Relaxed structures: CaIr on amorphous HfO2

The learned potential PET-MAD made the oxide and the electrode by melting and quenching. DFT then relaxed the atoms toward forces of 0.1 eV/Å.

A periodic stack of oxide and electrode (Ca21Hf42Ir21O84), relaxed in r2SCAN:
168
Lattice="10.5 0 0 0 10.5 0 0 0 23.7346" pbc="T T T"
Hf 4.222 5.821 0.195
Hf 5.517 0.24 0.311
O 8.826 3.008 0.451
Hf 7.331 7.312 0.835
O 7.172 9.375 0.772
O 1.237 2.25 0.868
O 0.422 7.649 0.94
O 6.188 5.502 1.247
O 9.197 0.558 1.319
O 3.49 4.377 1.339
O 0.615 4.779 1.381
O 2.061 10.072 1.5
O 3.869 6.983 1.826
Hf 0.131 9.531 1.853
O 4.805 9.696 1.897
O 6.15 1.415 1.971
O 8.84 6.713 2.205
Hf 2.062 3.543 2.3
Hf 0.347 6.352 2.623
Hf 9.209 2.015 2.717
O 6.537 7.694 2.668
Hf 3.188 8.887 2.917
Hf 6.81 9.87 2.937
Hf 5.217 6.171 3.174
O 1.281 8.088 3.188
O 9.064 9.022 3.171
O 3.098 2.156 3.348
O 0.136 0.531 3.421
O 5.345 4.118 3.548
Hf 5.072 2.014 3.583
O 0.354 3.006 3.557
O 8.072 0.846 3.793
O 2.043 5.126 3.756
O 8.164 3.505 3.877
Hf 8.339 7.324 4.209
O 2.789 10.216 4.248
O 5.441 0.17 4.305
O 9.834 5.829 4.327
O 4.223 7.481 4.419
Hf 1.611 1.21 4.694
O 6.728 6.107 4.669
O 7.225 9.027 4.725
Hf 9.325 10.142 5.088
Hf 9.829 3.863 5.199
Hf 6.695 4.153 5.17
O 5.788 2.413 5.51
Hf 2.458 4.846 5.687
O 10.069 1.941 5.815
O 9.443 8.195 5.776
O 2.449 2.736 5.939
O 0.767 10.254 5.947
O 4.465 4.981 6.221
Hf 6.055 10.023 6.232
O 8.237 4.103 6.527
O 0.613 4.64 6.521
Hf 4.546 7.333 6.482
O 8.076 0.019 6.617
O 2.409 6.637 6.742
O 6.353 8.025 6.879
Hf 1.565 8.62 6.92
Ca 4.362 2.66 7.296
Ir 3.756 9.598 7.618
Ca 8.164 1.914 7.748
Ca 1.058 1.733 7.772
Ca 8.356 8.696 8.014
Ca 9.591 5.125 8.167
Ir 5.729 0.489 8.807
Ca 2.345 5.751 9.099
Ir 1.598 9.668 9.3
Ir 3.366 1.011 9.509
Ir 10.033 0.315 9.941
Ir 0.365 3.45 9.972
Ir 7.635 10.402 10.235
Ca 4.648 8.92 10.444
Ir 2.7 3.11 10.644
Ir 8.797 2.358 10.726
Ca 5.645 2.37 11.001
Ca 0.118 8.094 11.202
Ca 7.524 5.637 11.27
Ir 7.272 8.594 11.91
Ca 2.058 0.636 12.225
Ca 3.823 6.343 12.535
Ca 0.232 4.152 12.597
Ir 7.848 3.036 12.827
Ca 8.833 0.221 13.008
Ir 3.474 3.54 13.007
Ir 9.164 7.32 13.43
Ir 5.191 9.118 13.366
Ir 5.76 4.398 13.528
Ir 6.507 6.907 13.757
Ir 2.816 8.734 13.792
Ir 8.239 5.082 14.181
Ir 0.415 8.826 14.227
Ca 5.444 1.601 14.321
Ir 1.908 2.815 14.812
Ir 0.608 0.66 15.076
Ca 1.001 5.99 15.176
Ca 9.359 2.797 15.656
Ca 4.612 7.664 15.746
Ca 8.134 8.255 15.784
Ca 3.006 0.14 16.14
Ca 6.368 5 16.337
O 5.325 1.413 16.696
O 8.429 10.395 16.904
O 6.052 8.818 17.172
Hf 1.632 3.257 17.342
O 0.474 5.09 17.26
Hf 10.395 0.07 17.419
O 7.789 6.577 17.472
Hf 6.661 0.122 17.649
O 5.118 6.498 17.616
O 3.548 3.991 17.771
O 10.365 2.098 17.936
O 1.785 9.724 18.146
O 2.847 1.613 18.239
Hf 9.515 5.937 18.306
Hf 4.756 2.371 18.374
O 10.049 8.172 18.363
O 5.891 4.146 18.647
Hf 6.53 7.566 18.74
O 6.92 1.737 18.85
O 8.844 4.179 19.118
Hf 4.245 5.458 19.064
O 4.887 0.331 19.229
Hf 1.457 7.946 19.16
O 2.442 6.207 19.325
O 7.225 9.499 19.45
O 1.258 3.438 19.635
Hf 2.948 0.138 19.662
O 10.026 0.25 19.66
Hf 7.213 3.483 20.006
O 0.109 6.199 20.016
O 8.16 7.018 20.016
O 3.272 8.692 20.02
Hf 10.154 2.277 20.072
O 5.255 6.951 20.232
Hf 9.201 8.93 20.411
O 3.664 4.3 20.638
O 5.414 2.352 20.731
O 0.774 8.724 20.804
Hf 6.602 0.56 20.852
O 8.265 2.002 20.94
Hf 1.633 4.939 20.883
O 2.653 1.18 21.326
O 10.051 4.003 21.476
O 7.345 4.589 21.643
Hf 9.081 5.894 21.576
O 8.227 10.084 21.744
Hf 4.294 8.144 21.77
O 5.342 9.919 22.015
Hf 3.918 2.831 22.067
O 9.416 7.813 22.152
O 0.131 1.699 22.302
O 3 6.638 22.448
O 2.132 3.724 22.53
O 0.535 5.853 22.549
O 2.691 9.185 22.738
Hf 0.961 7.896 22.799
O 6.858 1.455 23.002
Hf 8.925 0.906 23.105
O 5.153 4.079 23.073
O 5.573 7.299 23.186
Hf 1.907 0.565 23.332
Hf 0.284 3.692 23.41
O 0.162 9.884 23.433
O 8.303 5.77 23.514
O 3.869 1.369 23.604
Hf 7.119 4.14 23.625

A periodic stack of oxide and electrode (Ca21Hf42Ir21O84), relaxed in r2SCAN:
168
Lattice="10.5 0 0 0 10.5 0 0 0 24.9029" pbc="T T T"
O 6.105 8.525 0.046
O 0.736 0.625 0.231
Hf 4.984 2.666 0.186
Hf 7.263 10.194 0.247
O 8.814 7.838 0.322
O 4.081 0.71 0.6
O 6.783 1.631 0.622
O 3.378 8.585 0.828
O 0.502 5.477 0.948
Hf 2.045 7.022 0.935
O 8.959 10.211 1.377
O 3.491 2.913 1.508
O 9.26 2.931 1.681
O 6.509 6.63 1.731
O 5.747 3.83 1.785
O 3.689 6.264 1.917
Hf 5.037 8.182 1.898
Hf 10.384 1.045 2.028
O 6.411 9.712 2.123
O 0.991 8.17 2.251
Hf 9.496 8.322 2.281
Hf 7.293 2.68 2.485
O 9.053 6.279 2.65
Hf 3.778 1.043 2.67
Hf 10.193 4.547 2.683
O 1.837 0.488 2.765
Hf 3.877 4.441 2.767
O 1.766 4.501 3.034
O 5.755 1.454 3.285
O 3.901 9.535 3.314
O 10.201 10.086 3.508
Hf 7.133 6.27 3.622
O 8.238 1.292 3.682
O 0.153 2.372 3.685
O 7.963 4.25 3.78
O 8.073 8.472 3.79
O 5.61 7.713 3.908
O 3.396 2.591 4.034
Hf 1.581 9.32 4.147
Hf 6.841 10.323 4.051
O 5.324 4.995 4.199
O 0.114 7.641 4.565
O 2.625 7.552 4.608
Hf 1.672 3.226 4.796
O 10.496 4.762 4.842
Hf 9.768 1.091 5.218
Hf 4.338 8.407 5.303
O 7.955 6.558 5.486
Hf 9.117 8.39 5.641
O 5.507 10.128 5.567
O 2.731 4.802 5.66
Hf 1.308 6.346 5.65
O 2.892 9.957 5.793
O 8.193 10.231 5.762
Hf 8.575 4.496 5.89
O 0.209 9.814 5.894
O 1.003 1.899 6.107
Hf 4.79 4.625 6.097
O 8.918 2.596 6.301
O 4.917 2.7 6.531
O 4.751 6.777 6.496
Hf 4.194 0.865 6.817
O 6.756 4.602 6.879
O 1.548 7.435 7.247
Ca 6.831 6.762 7.613
Ca 1.43 9.857 7.824
Ca 0.216 2.927 8.075
Ca 7.679 10.452 8.151
Ca 3.472 6.956 8.486
Ca 6.21 3.012 8.693
Ca 10.482 6.54 8.734
Ir 4.856 0.061 9.085
Ir 3.052 2.131 9.396
Ir 2.266 4.535 9.495
Ir 8.193 8.079 9.728
Ir 5.761 8.409 9.799
Ir 8.892 1.654 10.186
Ir 9.962 9.828 10.153
Ir 0.911 1.332 10.272
Ir 4.987 1.706 11.028
Ir 1.961 6.538 10.961
Ca 2.642 9.692 11.346
Ir 4.252 7.372 11.417
Ir 10.322 7.697 11.385
Ir 7.156 2.558 11.616
Ca 7.332 5.974 11.565
Ca 0.206 4.108 11.679
Ca 4.148 4.494 11.711
Ca 6.828 9.96 11.868
Ir 2.631 2.047 12.101
Ca 10.052 0.884 12.769
Ir 8.135 3.757 13.476
Ir 5.208 7.188 13.617
Ca 2.036 6.808 13.862
Ir 2.337 3.445 14.101
Ca 5.298 2.461 14.19
Ca 8.742 7.256 14.384
Ir 10.458 3.35 14.539
Ir 6.543 5.363 14.571
Ir 4.048 5.064 14.651
Ca 1.84 1.06 15.536
Ca 8.509 1.682 15.658
Ca 5.357 9.273 15.737
Ir 8.606 4.592 15.895
Ca 1.25 4.093 17.077
Ca 5.518 5.751 17.225
O 8.905 1.206 17.766
O 6.326 9.533 17.849
O 1.471 1.875 17.955
Hf 8.247 4.356 18.315
O 4.844 1.422 18.501
Hf 7.074 0.818 18.603
O 4.43 7.154 18.716
Hf 2.932 0.702 18.819
O 4.535 4.472 18.793
O 6.94 2.89 18.907
O 1.8 5.136 19.028
O 7.213 5.956 18.994
O 10.039 3.708 19.136
Hf 10.3 1.557 19.234
O 0.738 10.215 19.229
Hf 5.213 8.881 19.401
O 9.677 6.829 19.617
O 3.445 9.568 19.754
Hf 5.065 2.931 19.884
Hf 3.447 5.851 19.852
O 8.613 0.795 20.196
Hf 0.149 8.604 20.23
O 6.205 0.074 20.319
Hf 0.268 5.287 20.346
O 3.272 1.916 20.427
O 1.615 7.181 20.571
Hf 7.764 6.706 20.769
O 6.085 7.983 20.989
O 0.566 1.857 21.239
O 3.823 4.192 21.169
O 8.851 8.552 21.211
O 8.851 4.957 21.281
O 6.34 2.499 21.633
O 6.338 5.254 21.668
Hf 7.402 0.754 21.825
O 3.851 6.716 21.81
O 1.295 4.54 21.905
Hf 2.366 2.748 22.029
O 0.658 9.206 22.077
Hf 7.671 3.914 22.576
Hf 2.079 7.57 22.578
O 8.687 2.193 22.712
O 0.046 6.673 22.684
Hf 4.675 5.036 22.836
Hf 5.426 8.322 22.932
O 7.635 7.388 23.002
O 2.187 0.977 23.072
O 3.516 9.007 23.091
Hf 0.019 1.244 23.162
Hf 9.513 8.358 23.236
O 6.29 10.215 23.177
O 8.887 10.32 23.506
O 3.761 3.288 23.569
O 0.598 3.031 23.794
Hf 0.333 4.986 23.871
O 6.196 4.129 24.05
O 2.293 6.04 23.996
O 5.316 6.553 23.989
O 8.712 5.014 24.096
O 1.196 8.419 24.393
Hf 2.529 10.155 24.567
Hf 7.267 6.41 24.757

A periodic stack of oxide and electrode (Ca21Hf42Ir21O84), relaxed in r2SCAN:
168
Lattice="10.5 0 0 0 10.5 0 0 0 24.2934" pbc="T T T"
Hf 2.746 10.076 0.016
O 1.182 0.836 0.062
Hf 8.354 6.549 0.108
Hf 1 4.36 0.262
O 2.219 6.043 0.768
Hf 5.952 9.651 0.78
O 10.108 6.034 0.924
O 6.991 7.835 0.921
O 8.243 2.727 1.155
O 4.177 0.494 1.282
Hf 10.234 1.548 1.322
O 4.952 2.995 1.275
O 4.618 5.933 1.43
Hf 0.835 7.706 1.416
O 2.471 3.707 1.746
O 7.561 5.464 1.671
O 10.466 3.527 1.842
O 2.277 9.208 1.846
Hf 6.589 1.88 1.966
O 7.156 10.44 2.176
O 5.005 8.636 2.344
O 9.834 8.648 2.258
O 1.506 1.369 2.467
Hf 3.466 2.04 2.559
Hf 6.138 6.799 2.573
Hf 8.888 4.291 2.805
Hf 3.025 5.358 2.752
O 9.572 0.79 3.058
O 1.835 7.095 3.14
O 7.479 2.952 3.546
Hf 3.367 8.79 3.531
O 5.367 1.753 3.622
Hf 8.581 9.488 3.686
O 3.959 3.8 3.822
O 7.41 7.83 3.756
O 9.764 5.73 3.935
O 4.28 6.787 3.937
O 3.331 0.368 4.005
O 6.637 5.426 4.118
Hf 1.028 0.62 4.266
O 1.742 4.995 4.592
O 1.546 9.137 4.783
O 7.225 0.082 4.9
Hf 5.886 3.649 4.891
Hf 0.821 7.109 4.986
Hf 5.229 0.531 5.239
Hf 8.552 1.944 5.159
O 1.526 2.288 5.179
O 9.454 8.176 5.175
Hf 8.148 6.473 5.26
O 9.839 0.334 5.391
O 4.5 9.066 5.428
Hf 10.479 4.176 5.577
Hf 2.928 3.639 5.807
O 4.284 2.154 5.967
Hf 4.61 6.853 5.977
O 6.798 2.35 6.149
O 4.649 4.854 6.146
O 2.486 7.056 6.205
O 10.144 6.052 6.426
O 6.614 7.046 6.451
O 9.575 2.739 6.741
Ca 2.697 9.211 7.08
Ca 9.398 9.502 7.089
O 1.558 4.062 7.172
Ca 7.844 3.531 8.077
Ca 1.094 5.971 8.323
Ca 0.749 2.308 8.514
Ca 6.474 7.797 8.56
Ir 0.727 9.543 9.302
Ir 2.78 0.333 9.551
Ir 8.824 9.794 9.856
Ca 5.857 0.739 10.167
Ir 8.769 1.656 10.394
Ir 7.685 5.793 10.443
Ir 9.66 4.075 10.491
Ca 4.574 4.905 10.689
Ca 3.314 8.303 10.754
Ir 3.245 2.201 10.986
Ir 7.479 8.143 11.032
Ir 1.519 4.247 11.172
Ir 7.242 3.434 11.265
Ca 10.293 7.234 11.289
Ca 0.739 0.689 11.721
Ir 5.262 2.975 12.643
Ca 7.894 0.711 13.015
Ir 6.226 8.58 13.077
Ca 7.068 5.823 13.235
Ir 2.506 3.1 13.266
Ir 1.833 5.651 13.263
Ir 1.975 8.273 13.317
Ca 9.991 3.816 13.401
Ca 3.828 0.279 13.487
Ir 4.21 7.376 13.569
Ir 4.258 4.894 14.015
Ir 10.33 7.102 14.065
Ir 0.094 9.691 14.217
Ir 1.095 1.425 14.411
Ir 8.26 8.651 14.377
Ca 5.897 3.31 15.766
Ca 2.15 7.393 16.001
Ca 2.499 3.719 16.095
Ca 5.714 8.043 16.057
Ca 9.189 6.746 16.562
Ca 9.259 10.375 16.64
O 4.431 3.774 17.597
O 3.803 7.626 17.63
O 0.721 6.987 17.733
O 6.553 6.353 17.832
O 1.257 3.261 17.941
O 0.833 10.071 17.892
O 8.844 8.453 18.215
O 5.881 9.282 18.152
O 6.969 2.977 18.252
O 9.401 5.088 18.258
Hf 4.204 5.742 18.346
O 9.451 1.349 18.602
Hf 0.965 1.433 18.631
Hf 1.01 5.155 18.674
Hf 7.549 4.841 18.79
O 3.441 0.919 19.022
Hf 0.3 8.491 19.003
Hf 7.095 8.034 19.115
Hf 4.018 9.071 19.067
Hf 4.893 2.662 19.247
O 2.856 5.412 19.742
Hf 8.006 1.908 19.845
O 5.58 4.574 19.925
O 5.135 7.593 20.049
O 2.165 8.637 19.985
O 6.136 1.403 20.123
O 7.71 6.226 20.396
O 0.243 6.757 20.435
O 0.672 4.149 20.537
O 1.151 1.367 20.605
O 8.286 3.775 20.55
O 7.317 9.05 20.824
O 10.097 9.196 20.786
O 3.636 2.904 20.901
O 4.381 9.862 20.968
Hf 3.116 0.913 21.119
Hf 9.667 5.303 21.32
Hf 2.371 4.689 21.638
O 8.729 1.213 21.666
Hf 6.366 5.08 21.781
Hf 1.114 8.201 21.914
Hf 5.612 8.623 21.898
O 2.707 6.691 22.243
O 1.926 10.12 22.258
Hf 8.73 9.526 22.364
Hf 0.279 0.979 22.52
O 6.392 3.213 22.626
O 4.47 4.817 22.793
O 0.594 5.307 22.751
O 5.887 6.796 22.773
O 8.182 5.179 22.904
O 3.818 1.092 23.037
O 9.403 7.768 23.043
O 6.817 9.508 23.221
O 2.472 3.513 23.365
Hf 8.064 2.235 23.453
Hf 4.602 2.819 23.604
O 10.116 2.829 23.596
O 4.325 8.658 23.773
Hf 3.951 6.562 23.865
O 1.486 8.381 23.939
O 9.077 0.515 24.061
O 6.38 1.297 24.277

A periodic stack of oxide and electrode (Ca21Hf42Ir21O84), relaxed in r2SCAN:
168
Lattice="10.5 0 0 0 10.5 0 0 0 24.5615" pbc="T T T"
O 7.3 3.102 0.009
Hf 3.298 6.694 0.071
O 4.782 0.199 0.196
Hf 5.722 4.344 0.286
O 9.337 8.175 0.36
O 1.645 1.069 0.524
Hf 3.513 1.955 0.496
O 9.352 1.953 0.815
Hf 7.501 7.056 0.926
O 3.053 8.594 0.899
O 7.768 10.06 1.041
O 9.186 5.86 1.092
O 1.585 6.207 1.187
Hf 9 3.878 1.357
O 4.153 5.401 1.375
Hf 7.26 1.484 1.655
O 5.324 2.568 1.689
O 5.589 7.665 1.703
Hf 4.703 9.478 1.797
O 6.754 5.322 1.901
O 2.893 3.283 2.009
O 0.804 9.499 2.109
Hf 9.289 9.335 2.336
O 3.43 0.76 2.353
O 0.213 3.869 2.47
O 7.833 3.068 2.788
Hf 2.011 5.023 2.754
O 8.118 7.731 2.813
O 5.987 0.108 2.91
O 8.693 0.615 3.021
Hf 5.262 6.01 3.142
Hf 4.128 2.561 3.508
Hf 2.039 10.337 3.533
O 3.289 6.408 3.688
O 3.879 9.086 3.712
O 0.97 1.32 4.068
O 5.398 4.125 4.115
Hf 0.332 3.118 4.377
O 0.78 5.337 4.41
O 9.46 9.089 4.428
O 2.607 3.569 4.474
O 6.006 7.096 4.593
Hf 7.94 7.553 4.839
O 3.835 1.111 4.93
Hf 5.357 10.263 4.855
Hf 8.431 0.468 4.978
Hf 7.309 3.638 4.989
O 8.436 5.484 5.03
O 6.595 1.489 5.062
O 9.033 2.531 5.068
Hf 3.162 7.72 5.338
O 1.828 9.501 5.377
O 7.12 9.415 5.558
Hf 10.359 5.792 6.192
O 1.267 7.293 6.217
O 0.565 3.637 6.312
O 4.391 9.087 6.297
O 9.738 0.4 6.434
Hf 2.612 4.293 6.527
O 3.573 6.087 6.46
O 9.153 7.505 6.605
Hf 0.099 9.085 6.635
O 7.292 3.593 6.889
Ca 2.814 0.563 7.035
Ca 9.312 2.389 7.559
Ca 2.436 6.91 8.319
Ca 5.608 9.184 8.253
Ca 5.833 3.867 8.524
Ir 0.697 4.669 8.531
Ir 3.032 3.017 8.637
Ca 8.787 7.398 8.965
Ir 0.525 9.416 9.157
Ir 3.05 9.664 9.632
Ir 4.452 1.169 9.687
Ir 9.058 0.179 9.953
Ir 6.83 1.287 10.196
Ca 1.118 1.746 10.539
Ir 0.096 5.955 10.519
Ir 6.375 6.278 10.513
Ir 4.347 7.603 10.505
Ca 8.6 3.635 10.756
Ir 1.789 7.717 10.799
Ca 3.311 4.772 10.974
Ca 6.556 9.168 11.434
Ir 8.48 6.343 11.792
Ca 9.995 8.959 12.217
Ir 8.305 1.028 12.361
Ca 2.936 9.828 12.377
Ca 5.248 1.953 12.77
Ir 10.097 2.488 13.047
Ca 0.803 5.382 13.327
Ca 5.175 6.844 13.415
Ir 1.955 2.345 13.53
Ir 3.481 4.223 13.755
Ir 8.179 7.505 13.889
Ir 7.375 9.822 14.013
Ca 7.96 4.401 14.133
Ir 4.96 9.841 14.261
Ir 2.937 0.525 14.938
Ca 10.171 0.821 15.151
Ca 2.343 8.277 16.136
Ca 2.916 3.249 16.287
Ca 5.831 0.185 16.601
Ca 8.415 8.044 16.632
O 9.314 0.878 17.2
Ir 2.598 0.351 17.386
O 0.192 8.255 17.61
O 3.403 7.37 18.097
Hf 0.264 10.25 18.243
O 6.126 1.578 18.308
O 3.913 3.654 18.335
O 7.913 3.719 18.338
O 1.534 5.104 18.505
Hf 8.12 1.789 18.614
O 6.108 9.048 18.563
O 8.526 7.035 18.801
Hf 3.859 5.582 18.891
O 5.772 5.753 18.936
Hf 0.115 6.595 18.898
Hf 4.117 9.062 18.914
O 3.579 0.525 19.29
O 8.763 10.13 19.297
O 10.027 2.13 19.617
Hf 4.678 2.236 19.571
Hf 1.057 3.45 19.641
Hf 7.595 5.238 19.576
O 9.781 4.945 19.903
Hf 7.493 8.649 20.071
O 0.74 10.222 20.214
O 0.848 7.325 20.462
O 7.572 1.514 20.625
O 2.756 2.616 20.584
O 3.144 8.928 20.724
O 3.415 5.798 20.841
O 7.247 6.782 21.006
Hf 2.451 0.494 21.128
Hf 9.607 0.687 21.131
O 5.246 3.409 21.103
O 7.673 4.21 21.413
O 5.902 8.826 21.352
O 4.63 0.902 21.496
O 1.091 4.142 21.493
Hf 2.334 7.364 21.725
O 8.633 9.422 21.692
O 0.869 1.399 22.021
Hf 9.613 4.416 21.997
Hf 6.82 2.442 22.244
Hf 3.273 4.027 22.301
O 9.102 2.315 22.505
Hf 5.991 6.893 22.533
O 9.603 6.257 22.593
Hf 4.978 9.975 22.78
O 4.154 7.861 23.041
O 2.808 10.251 23.03
O 6.85 0.541 23.146
O 2.191 5.743 23.188
O 4.643 5.396 23.325
O 1.276 7.952 23.447
O 4.783 2.906 23.627
O 2.287 2.995 23.71
Hf 8.322 9.658 23.675
O 10.201 10.445 23.737
O 6.786 8.266 23.81
Hf 0.293 2.095 23.897
O 6.965 5.776 23.959
O 10.262 4.166 24.056
Hf 0.073 6.359 24.267
Hf 1.478 9.652 24.548

A periodic stack of oxide and electrode (Ca21Hf42Ir21O84), relaxed in r2SCAN:
168
Lattice="10.5 0 0 0 10.5 0 0 0 24.6851" pbc="T T T"
Hf 2.428 4.637 0.107
Hf 1.327 1.068 0.15
Hf 10.473 8.3 0.257
Hf 7.941 0.954 0.57
O 5.905 1.747 0.63
O 9.877 1.851 0.598
O 7.842 4.876 0.831
O 1.39 9.648 0.93
O 9.15 9.781 1.074
O 0.186 4.443 1.283
O 9.151 7.214 1.311
O 1.239 7.167 1.422
O 4.059 8.914 1.506
O 6.618 9.898 1.52
O 5.698 4.173 1.877
O 6.791 7.036 1.857
O 2.668 4.998 2.022
O 1.364 1.758 2.066
O 7.885 2.289 2.166
Hf 8.115 8.595 2.388
Hf 2.296 8.586 2.495
Hf 9.909 2.735 2.563
O 4.069 0.805 2.679
Hf 5.664 2.293 2.688
Hf 7.227 5.204 2.892
Hf 0.985 5.384 2.93
Hf 5.247 9.696 3.099
O 9.204 4.643 3.382
Hf 2.418 1.726 3.695
O 1.597 10.116 3.666
O 1.095 3.448 3.829
O 9.517 1.336 3.949
O 4.065 2.938 3.872
O 1.456 7.234 3.903
O 6.334 0.85 4.014
O 6.757 8.708 4.018
O 9.409 8.802 4.014
O 3.966 8.455 4.084
O 6.695 3.555 4.194
O 7.64 6.351 4.749
Hf 10.491 10.375 4.91
Hf 7.659 1.825 5.287
Hf 4.913 3.892 5.456
O 0.549 5.363 5.47
Hf 4.732 7.167 5.524
O 1.414 1.398 5.554
Hf 7.951 8.409 5.624
O 9.178 3.144 5.785
Hf 9.029 5.205 5.775
Hf 1.083 7.349 5.824
O 8.443 10.433 5.96
Hf 0.993 3.35 6.212
O 3 3.795 6.152
O 0.797 9.259 6.448
O 6.121 2.462 6.462
O 2.934 7.083 6.466
O 9.467 7.278 6.49
O 5.104 5.483 6.71
O 6.248 8.049 6.712
Ca 1.911 0.51 7.941
Ca 3.149 5.226 7.959
Ca 6.699 6.122 8.142
Ir 9.232 4.364 8.309
Ca 5.77 2.619 8.714
Ir 0.999 3.292 8.775
Ca 10.114 7.899 8.948
Ca 5.374 9.166 8.934
Ca 9.025 1.659 9.444
Ir 3.846 0.908 10.282
Ir 2.94 3.439 10.299
Ir 0.1 5.344 10.301
Ir 5.216 4.743 10.439
Ir 7.914 4.97 10.427
Ir 2.263 9.573 10.729
Ir 6.298 7.094 10.802
Ir 7.75 9.258 10.796
Ir 6.186 0.728 11.004
Ca 3.241 6.808 11.053
Ir 8.875 7.061 11.379
Ir 10.269 9.285 11.463
Ir 7.026 3.009 11.559
Ca 1.133 1.434 11.697
Ir 8.585 0.827 12.069
Ir 1.763 4.522 12.258
Ir 0.749 6.863 12.363
Ca 4.755 9.311 12.543
Ca 4.211 2.678 12.685
Ca 9.488 4.146 12.92
Ca 6.395 5.729 13.167
Ir 1.818 8.999 13.299
Ir 9.946 1.39 14.069
Ir 1.475 2.966 14.154
Ca 9.559 9.005 14.164
Ca 7.169 1.981 14.375
Ca 2.092 5.962 14.768
Ir 1.694 0.446 15.01
Ca 3.57 2.469 16.048
Ca 3.379 9.052 16.192
Ca 9.964 1.826 16.845
Ca 9.134 5.848 16.77
Ca 5.526 5.801 16.88
O 9.501 3.895 17.923
O 0.58 6.136 17.918
O 7.379 5.593 18.08
O 3.154 2.265 18.198
O 8.934 7.923 18.272
O 2.355 8.369 18.268
O 8.272 1.545 18.368
O 5.804 2.439 18.395
O 5.328 7.404 18.386
O 0.073 10.11 18.446
O 3.996 10.18 18.435
Hf 2.079 0.622 18.479
O 6.878 9.647 18.57
Hf 7.543 3.525 18.681
Hf 0.424 8.021 18.699
Hf 0.708 4.38 18.924
Hf 5.631 0.579 19.278
Hf 7.257 7.419 19.322
Hf 8.685 10.34 19.317
O 0.872 2.241 19.368
Hf 4.292 3.476 19.515
O 2.64 4.711 19.518
Hf 4.01 8.29 19.488
O 1.987 10.439 20.495
O 4.481 1.806 20.62
O 7.939 3.505 20.625
O 0.401 5.164 20.7
O 8.208 6.197 20.73
O 0.366 7.98 20.667
O 8.027 8.815 20.728
O 5.132 9.425 20.71
O 7.044 0.752 20.762
O 9.513 0.794 20.918
O 5.78 6.881 21.059
O 3.05 7.364 21.113
Hf 0.817 1.563 21.325
O 4.4 4.488 21.385
Hf 6.584 4.933 21.444
Hf 2.328 4.999 21.604
O 2.351 2.956 21.831
Hf 9.8 6.52 22.045
Hf 1.783 8.971 21.993
Hf 8.124 1.995 22.053
Hf 6.775 9.602 22.073
O 10.024 2.703 22.435
O 6.187 3.083 22.527
Hf 4.266 2.247 22.631
Hf 4.576 7.151 22.678
O 0.99 0.164 22.935
O 5.337 0.477 22.885
O 8.616 5.23 23.129
O 0.756 5.167 23.196
O 0.757 7.772 23.163
O 3.446 8.855 23.248
O 7.94 0.274 23.278
O 3.167 5.911 23.35
O 5.991 5.693 23.547
O 8.8 7.783 23.457
O 5.977 8.402 23.652
O 8.012 2.755 24.046
Hf 9.88 3.835 24.134
O 3.286 1.012 24.229
O 4.143 3.622 24.241
O 1.446 2.995 24.294
Hf 4.591 10.02 24.498
Hf 6.241 3.752 24.629
Hf 7.556 6.664 24.577
